Relaxed structures from a DFT study of HBr adsorbed on hydroxylated monoclinic HfO2(001), with 7.6 bridging OH per nm²

They can include metastable forms and reference structures, such as a clean host or a free molecule. Learned potentials proposed many of the starting structures, and made any amorphous part.

A slab (BrH17Hf32O72), relaxed in r2SCAN+rVV10 with the first 36 atoms held:
122
Lattice="10.179 0 0 0 10.3684 0 0 0 28" pbc="T T F"
H 3.292 1.962 5
H 8.381 1.962 5.001
H 3.289 7.146 5
H 8.379 7.145 5
O 3.831 1.323 5.473
O 8.92 1.323 5.473
O 3.829 6.508 5.472
O 8.919 6.507 5.472
H 0.565 0.193 5.641
H 5.654 0.192 5.641
H 0.564 5.377 5.64
H 5.653 5.374 5.643
O 4.339 3.885 5.775
O 9.429 3.885 5.775
O 4.34 9.069 5.774
O 9.429 9.069 5.774
O 1.188 0.791 6.1
O 6.277 0.791 6.099
O 1.187 5.975 6.099
O 6.276 5.973 6.1
Hf 2.993 4.966 6.691
Hf 8.083 4.966 6.691
Hf 2.994 10.15 6.691
Hf 8.083 10.15 6.691
Hf 5.069 2.405 6.925
Hf 10.159 2.406 6.925
Hf 5.069 7.59 6.924
Hf 10.158 7.59 6.924
O 1.733 3.438 7.218
O 6.823 3.437 7.218
O 1.733 8.621 7.218
O 6.823 8.621 7.218
O 3.591 1.225 8.029
O 8.681 1.225 8.029
O 3.591 6.409 8.028
O 8.681 6.409 8.028
O 4.03 3.888 8.318
O 9.129 3.887 8.31
O 4.034 9.069 8.306
O 9.123 9.07 8.309
O 0.815 1.645 8.831
O 5.906 1.645 8.832
O 0.82 6.824 8.834
O 5.899 6.83 8.839
Hf 2.457 2.778 9.207
Hf 7.555 2.773 9.2
Hf 2.466 7.955 9.204
Hf 7.552 7.952 9.197
Hf 4.702 0.216 9.648
Hf 9.783 0.219 9.649
Hf 4.696 5.402 9.662
Hf 9.802 5.397 9.659
O 6.39 4.269 9.93
O 1.294 9.44 9.938
O 6.388 9.442 9.936
O 1.306 4.261 9.967
O 3.128 1.329 10.593
O 8.219 1.328 10.592
O 3.12 6.513 10.63
O 8.225 6.51 10.597
O 3.62 3.846 10.895
O 8.72 3.839 10.867
O 3.622 9.018 10.862
O 8.704 9.024 10.872
O 0.372 0.913 11.51
O 5.444 0.895 11.522
O 0.372 6.091 11.54
O 5.447 6.08 11.535
Hf 7.142 4.935 11.811
Hf 7.134 10.123 11.815
Hf 2.066 10.153 11.789
Hf 2.072 4.958 11.861
Hf 4.292 2.399 12.274
Hf 9.391 2.399 12.264
Hf 4.285 7.574 12.289
Hf 9.345 7.566 12.258
O 0.893 3.496 12.626
O 5.976 3.464 12.576
O 0.827 8.723 12.616
O 5.933 8.696 12.623
O 2.71 1.294 13.167
O 7.819 1.26 13.153
O 7.777 6.448 13.162
O 2.692 6.476 13.278
O 8.273 3.926 13.415
O 8.246 9.108 13.444
O 3.149 9.158 13.395
O 3.221 3.976 13.495
O 5.014 1.716 14.236
O 10.103 1.736 14.244
O 4.991 6.944 14.239
O 10.081 6.929 14.217
Hf 1.695 2.736 14.538
Hf 6.789 2.719 14.499
Hf 1.609 8.016 14.458
Hf 6.765 7.94 14.572
Hf 3.752 0.198 14.78
Hf 8.84 0.203 14.783
Hf 8.82 5.385 14.775
Hf 3.816 5.413 14.907
O 5.622 4.368 15.168
O 0.428 4.333 15.316
O 0.499 9.606 15.335
O 5.568 9.578 15.348
O 2.362 1.219 15.709
O 7.504 1.285 15.706
H 1.045 4.973 15.726
O 7.567 6.525 15.718
H 1.135 10.257 15.723
O 2.087 6.404 15.771
H 6.187 10.169 15.821
H 6.109 4.819 15.882
O 2.959 8.904 15.9
O 2.912 3.807 15.966
O 7.961 3.843 15.976
O 8.016 9.054 16.005
H 3.571 8.357 16.419
H 8.482 3.22 16.489
H 8.488 8.395 16.518
H 2.346 6.577 16.691
H 3.099 3.466 16.842
Br 4.573 6.315 17.429

A slab (BrH17Hf32O72), relaxed in r2SCAN+rVV10 with the first 36 atoms held:
122
Lattice="10.179 0 0 0 10.3684 0 0 0 28" pbc="T T F"
H 3.292 1.962 5
H 8.381 1.962 5.001
H 3.289 7.146 5
H 8.379 7.145 5
O 3.831 1.323 5.473
O 8.92 1.323 5.473
O 3.829 6.508 5.472
O 8.919 6.507 5.472
H 0.565 0.193 5.641
H 5.654 0.192 5.641
H 0.564 5.377 5.64
H 5.653 5.374 5.643
O 4.339 3.885 5.775
O 9.429 3.885 5.775
O 4.34 9.069 5.774
O 9.429 9.069 5.774
O 1.188 0.791 6.1
O 6.277 0.791 6.099
O 1.187 5.975 6.099
O 6.276 5.973 6.1
Hf 2.993 4.966 6.691
Hf 8.083 4.966 6.691
Hf 2.994 10.15 6.691
Hf 8.083 10.15 6.691
Hf 5.069 2.405 6.925
Hf 10.159 2.406 6.925
Hf 5.069 7.59 6.924
Hf 10.158 7.59 6.924
O 1.733 3.438 7.218
O 6.823 3.437 7.218
O 1.733 8.621 7.218
O 6.823 8.621 7.218
O 3.591 1.225 8.029
O 8.681 1.225 8.029
O 3.591 6.409 8.028
O 8.681 6.409 8.028
O 4.034 3.886 8.309
O 9.124 3.885 8.307
O 4.039 9.072 8.309
O 9.12 9.072 8.318
O 0.81 1.646 8.839
O 5.909 1.639 8.834
O 0.816 6.829 8.831
O 5.904 6.828 8.83
Hf 2.463 2.768 9.197
Hf 7.556 2.771 9.204
Hf 2.465 7.957 9.199
Hf 7.546 7.962 9.206
Hf 4.694 5.403 9.649
Hf 9.792 5.4 9.647
Hf 4.712 0.213 9.659
Hf 9.785 0.218 9.662
O 1.298 4.258 9.937
O 6.383 4.255 9.938
O 1.3 9.453 9.93
O 6.395 9.445 9.967
O 3.136 1.326 10.597
O 8.209 1.329 10.631
O 3.13 6.512 10.592
O 8.218 6.513 10.592
O 3.615 3.839 10.872
O 8.712 3.834 10.863
O 3.63 9.023 10.867
O 8.71 9.03 10.895
O 0.357 0.896 11.535
O 5.461 0.906 11.54
O 0.355 6.079 11.521
O 5.461 6.097 11.51
Hf 2.045 4.939 11.815
Hf 7.155 4.968 11.789
Hf 2.052 10.119 11.811
Hf 7.161 10.142 11.861
Hf 4.255 2.381 12.258
Hf 9.375 2.39 12.288
Hf 4.302 7.583 12.264
Hf 9.381 7.583 12.274
O 0.843 3.513 12.624
O 5.917 3.538 12.616
O 0.886 8.649 12.577
O 5.984 8.68 12.626
O 2.687 1.264 13.162
O 2.73 6.445 13.153
O 7.8 6.479 13.167
O 7.781 1.292 13.277
O 3.157 3.924 13.443
O 8.238 3.974 13.395
O 3.183 9.11 13.415
O 8.311 9.161 13.495
O 4.991 1.744 14.217
O 10.081 1.762 14.239
O 5.014 6.92 14.243
O 10.104 6.9 14.237
Hf 6.698 2.831 14.458
Hf 1.7 7.903 14.499
Hf 6.784 7.919 14.538
Hf 1.676 2.757 14.572
Hf 3.729 0.2 14.774
Hf 3.75 5.388 14.783
Hf 8.841 5.381 14.781
Hf 8.905 0.229 14.905
O 0.534 9.554 15.167
O 5.587 4.42 15.334
O 5.517 9.517 15.315
O 0.478 4.393 15.351
O 2.477 1.341 15.718
H 6.224 5.072 15.721
O 7.447 6.399 15.708
O 2.417 6.47 15.707
H 6.135 10.16 15.72
O 7.174 1.218 15.77
H 1.097 4.984 15.824
O 8.048 3.718 15.9
H 1.02 10.003 15.882
O 2.926 3.87 16.004
O 2.872 9.027 15.976
O 8.005 8.988 15.962
H 8.66 3.17 16.418
H 3.398 3.211 16.518
H 3.392 8.404 16.49
H 7.435 1.394 16.69
H 8.168 8.677 16.854
Br 9.658 1.124 17.432

A slab (BrH17Hf32O72), relaxed in r2SCAN+rVV10 with the first 36 atoms held:
122
Lattice="10.179 0 0 0 10.3684 0 0 0 28" pbc="T T F"
H 3.292 1.962 5
H 8.381 1.962 5.001
H 3.289 7.146 5
H 8.379 7.145 5
O 3.831 1.323 5.473
O 8.92 1.323 5.473
O 3.829 6.508 5.472
O 8.919 6.507 5.472
H 0.565 0.193 5.641
H 5.654 0.192 5.641
H 0.564 5.377 5.64
H 5.653 5.374 5.643
O 4.339 3.885 5.775
O 9.429 3.885 5.775
O 4.34 9.069 5.774
O 9.429 9.069 5.774
O 1.188 0.791 6.1
O 6.277 0.791 6.099
O 1.187 5.975 6.099
O 6.276 5.973 6.1
Hf 2.993 4.966 6.691
Hf 8.083 4.966 6.691
Hf 2.994 10.15 6.691
Hf 8.083 10.15 6.691
Hf 5.069 2.405 6.925
Hf 10.159 2.406 6.925
Hf 5.069 7.59 6.924
Hf 10.158 7.59 6.924
O 1.733 3.438 7.218
O 6.823 3.437 7.218
O 1.733 8.621 7.218
O 6.823 8.621 7.218
O 3.591 1.225 8.029
O 8.681 1.225 8.029
O 3.591 6.409 8.028
O 8.681 6.409 8.028
O 4.032 3.886 8.317
O 9.126 3.889 8.315
O 4.034 9.07 8.307
O 9.123 9.069 8.307
O 0.815 1.647 8.834
O 5.909 1.639 8.824
O 0.814 6.828 8.841
O 5.907 6.822 8.828
Hf 2.458 2.778 9.21
Hf 7.552 2.773 9.199
Hf 2.465 7.956 9.201
Hf 7.553 7.951 9.199
Hf 4.694 0.222 9.649
Hf 9.79 0.213 9.646
Hf 4.699 5.403 9.654
Hf 9.8 5.398 9.668
O 6.386 4.259 9.946
O 1.298 9.441 9.94
O 6.378 9.434 9.942
O 1.306 4.265 9.96
O 3.125 1.33 10.599
O 8.223 1.325 10.585
O 3.129 6.511 10.604
O 8.218 6.511 10.614
O 3.627 3.849 10.896
O 8.712 3.839 10.878
O 3.62 9.023 10.866
O 8.704 9.021 10.866
O 0.364 0.897 11.521
O 5.458 0.924 11.504
O 5.465 6.104 11.515
O 0.357 6.076 11.559
Hf 7.136 4.947 11.818
Hf 2.055 10.129 11.813
Hf 7.144 10.149 11.793
Hf 2.079 4.957 11.86
Hf 4.284 2.401 12.282
Hf 9.407 2.398 12.259
Hf 4.269 7.568 12.268
Hf 9.354 7.574 12.275
O 0.895 3.492 12.616
O 5.967 3.495 12.614
O 0.828 8.695 12.615
O 5.92 8.732 12.643
O 7.827 1.276 13.146
O 2.707 1.288 13.17
O 2.715 6.49 13.19
O 7.758 6.453 13.223
O 8.29 3.932 13.432
O 3.15 9.138 13.411
O 8.235 9.136 13.414
O 3.204 3.978 13.5
O 5.033 1.673 14.208
O 5.015 6.926 14.22
O 10.107 1.756 14.256
O 10.016 6.953 14.263
Hf 6.772 2.714 14.504
Hf 1.713 2.754 14.546
Hf 1.64 7.936 14.526
Hf 6.712 8.012 14.491
Hf 3.738 0.184 14.784
Hf 8.858 0.215 14.767
Hf 8.862 5.335 14.768
Hf 3.747 5.451 14.956
O 5.538 4.228 15.263
O 0.46 4.406 15.271
O 0.478 9.585 15.349
O 5.579 9.596 15.341
H 1.093 5.099 15.62
O 2.396 1.253 15.717
O 7.521 1.29 15.708
O 2.155 6.393 15.661
O 7.53 6.507 15.808
H 1.113 10.2 15.776
H 6.2 10.195 15.804
O 2.956 8.936 15.93
O 8.007 9.022 15.944
O 2.857 3.82 16.023
O 7.971 3.877 16.014
H 5.881 4.506 16.125
H 8.552 8.411 16.444
H 8.479 3.238 16.521
H 3.446 8.346 16.521
H 6.938 6.283 16.556
H 3.288 3.261 16.672
Br 4.819 6.323 17.417

A slab (BrH17Hf32O72), relaxed in r2SCAN+rVV10 with the first 36 atoms held:
122
Lattice="10.179 0 0 0 10.3684 0 0 0 28" pbc="T T F"
H 3.292 1.962 5
H 8.381 1.962 5.001
H 3.289 7.146 5
H 8.379 7.145 5
O 3.831 1.323 5.473
O 8.92 1.323 5.473
O 3.829 6.508 5.472
O 8.919 6.507 5.472
H 0.565 0.193 5.641
H 5.654 0.192 5.641
H 0.564 5.377 5.64
H 5.653 5.374 5.643
O 4.339 3.885 5.775
O 9.429 3.885 5.775
O 4.34 9.069 5.774
O 9.429 9.069 5.774
O 1.188 0.791 6.1
O 6.277 0.791 6.099
O 1.187 5.975 6.099
O 6.276 5.973 6.1
Hf 2.993 4.966 6.691
Hf 8.083 4.966 6.691
Hf 2.994 10.15 6.691
Hf 8.083 10.15 6.691
Hf 5.069 2.405 6.925
Hf 10.159 2.406 6.925
Hf 5.069 7.59 6.924
Hf 10.158 7.59 6.924
O 1.733 3.438 7.218
O 6.823 3.437 7.218
O 1.733 8.621 7.218
O 6.823 8.621 7.218
O 3.591 1.225 8.029
O 8.681 1.225 8.029
O 3.591 6.409 8.028
O 8.681 6.409 8.028
O 4.035 3.887 8.312
O 9.122 3.887 8.313
O 4.034 9.071 8.314
O 9.124 9.072 8.311
O 0.813 1.647 8.837
O 5.905 1.641 8.834
O 0.813 6.83 8.837
O 5.906 6.825 8.832
Hf 2.464 2.771 9.203
Hf 7.551 2.771 9.203
Hf 2.462 7.956 9.204
Hf 7.552 7.956 9.201
Hf 4.698 0.218 9.657
Hf 9.79 0.218 9.655
Hf 4.7 5.402 9.654
Hf 9.789 5.4 9.655
O 1.299 4.259 9.944
O 6.384 9.439 9.949
O 1.304 9.451 9.942
O 6.385 4.255 9.951
O 3.128 1.327 10.6
O 8.221 1.328 10.597
O 3.131 6.511 10.595
O 8.218 6.511 10.597
O 3.624 3.838 10.876
O 8.71 3.84 10.879
O 3.623 9.025 10.886
O 8.713 9.023 10.871
O 0.359 0.897 11.542
O 5.454 0.909 11.532
O 0.358 6.079 11.533
O 5.455 6.092 11.531
Hf 2.057 4.949 11.816
Hf 7.144 4.947 11.824
Hf 2.055 10.13 11.824
Hf 7.145 10.133 11.818
Hf 4.287 2.399 12.274
Hf 9.376 2.402 12.274
Hf 4.294 7.584 12.277
Hf 9.375 7.581 12.264
O 0.863 3.507 12.624
O 5.944 3.512 12.634
O 0.879 8.662 12.596
O 5.948 8.702 12.635
O 2.714 1.276 13.175
O 7.797 1.284 13.169
O 2.716 6.463 13.164
O 7.803 6.467 13.172
O 3.171 3.945 13.435
O 8.26 3.951 13.444
O 8.267 9.134 13.428
O 3.176 9.126 13.467
O 4.996 1.751 14.279
O 10.078 1.78 14.272
O 5.01 6.936 14.265
O 10.088 6.945 14.263
Hf 1.673 2.767 14.54
Hf 1.669 7.934 14.53
Hf 6.781 7.94 14.547
Hf 6.769 2.761 14.553
Hf 3.743 0.219 14.802
Hf 8.833 0.221 14.781
Hf 3.759 5.393 14.784
Hf 8.837 5.401 14.801
O 0.519 9.635 15.24
O 0.489 4.407 15.335
O 5.574 4.395 15.349
O 5.555 9.559 15.361
H 1.125 10.299 15.643
O 2.37 1.277 15.716
O 7.483 1.295 15.718
O 2.429 6.487 15.703
O 7.471 6.465 15.716
H 1.102 4.997 15.818
H 6.196 5.007 15.796
H 6.176 10.155 15.827
O 2.92 3.84 15.984
O 8.016 3.847 15.998
O 8.037 9.028 15.971
O 2.898 9.026 16.065
H 3.528 8.363 16.369
H 3.43 3.22 16.509
H 8.536 3.208 16.49
H 8.564 8.464 16.546
H 1.605 8.612 17.416
Br 0.545 8.044 18.23

A slab (BrH17Hf32O72), relaxed in r2SCAN+rVV10 with the first 36 atoms held:
122
Lattice="10.179 0 0 0 10.3684 0 0 0 28" pbc="T T F"
H 3.292 1.962 5
H 8.381 1.962 5.001
H 3.289 7.146 5
H 8.379 7.145 5
O 3.831 1.323 5.473
O 8.92 1.323 5.473
O 3.829 6.508 5.472
O 8.919 6.507 5.472
H 0.565 0.193 5.641
H 5.654 0.192 5.641
H 0.564 5.377 5.64
H 5.653 5.374 5.643
O 4.339 3.885 5.775
O 9.429 3.885 5.775
O 4.34 9.069 5.774
O 9.429 9.069 5.774
O 1.188 0.791 6.1
O 6.277 0.791 6.099
O 1.187 5.975 6.099
O 6.276 5.973 6.1
Hf 2.993 4.966 6.691
Hf 8.083 4.966 6.691
Hf 2.994 10.15 6.691
Hf 8.083 10.15 6.691
Hf 5.069 2.405 6.925
Hf 10.159 2.406 6.925
Hf 5.069 7.59 6.924
Hf 10.158 7.59 6.924
O 1.733 3.438 7.218
O 6.823 3.437 7.218
O 1.733 8.621 7.218
O 6.823 8.621 7.218
O 3.591 1.225 8.029
O 8.681 1.225 8.029
O 3.591 6.409 8.028
O 8.681 6.409 8.028
O 4.033 3.887 8.313
O 9.124 3.887 8.312
O 4.034 9.072 8.311
O 9.123 9.071 8.314
O 0.815 1.641 8.834
O 5.903 1.646 8.837
O 0.817 6.825 8.832
O 5.903 6.83 8.837
Hf 2.462 2.771 9.204
Hf 7.553 2.771 9.202
Hf 2.462 7.956 9.201
Hf 7.551 7.956 9.204
Hf 4.701 0.218 9.655
Hf 9.788 0.219 9.657
Hf 4.699 5.4 9.655
Hf 9.79 5.402 9.655
O 6.388 4.259 9.944
O 1.294 9.439 9.949
O 6.393 9.451 9.942
O 1.296 4.255 9.952
O 3.131 1.328 10.597
O 8.218 1.327 10.6
O 3.129 6.512 10.597
O 8.221 6.511 10.595
O 3.621 3.84 10.88
O 8.713 3.838 10.876
O 3.623 9.023 10.871
O 8.713 9.025 10.887
O 0.364 0.909 11.532
O 5.449 0.898 11.542
O 0.365 6.093 11.531
O 5.447 6.079 11.532
Hf 2.054 4.947 11.825
Hf 7.146 4.949 11.816
Hf 2.055 10.133 11.818
Hf 7.144 10.13 11.825
Hf 4.287 2.402 12.275
Hf 9.376 2.399 12.274
Hf 4.285 7.581 12.264
Hf 9.383 7.584 12.277
O 0.854 3.513 12.635
O 5.951 3.508 12.625
O 0.858 8.702 12.635
O 5.968 8.663 12.597
O 2.708 1.284 13.169
O 7.803 1.276 13.175
O 2.713 6.467 13.172
O 7.805 6.463 13.165
O 8.26 3.945 13.435
O 3.17 3.951 13.445
O 3.177 9.133 13.428
O 8.266 9.126 13.468
O 4.988 1.78 14.272
O 10.085 1.751 14.279
O 4.999 6.943 14.263
O 10.1 6.936 14.265
Hf 6.762 2.767 14.54
Hf 1.691 7.941 14.548
Hf 6.758 7.934 14.531
Hf 1.678 2.762 14.553
Hf 3.743 0.221 14.782
Hf 8.832 0.22 14.802
Hf 3.747 5.401 14.802
Hf 8.848 5.394 14.785
O 5.608 9.635 15.24
O 0.483 4.394 15.35
O 5.576 4.404 15.339
O 0.465 9.559 15.362
H 6.214 10.298 15.643
O 2.393 1.295 15.718
O 7.46 1.278 15.717
O 2.382 6.465 15.716
O 7.521 6.49 15.705
H 1.105 5.005 15.798
H 6.188 4.99 15.827
H 1.087 10.155 15.827
O 2.924 3.847 15.998
O 8.007 3.841 15.984
O 2.947 9.029 15.971
O 7.986 9.028 16.067
H 8.615 8.365 16.373
H 3.445 3.208 16.489
H 8.518 3.221 16.509
H 3.477 8.466 16.547
H 6.702 8.622 17.411
Br 5.64 8.067 18.233
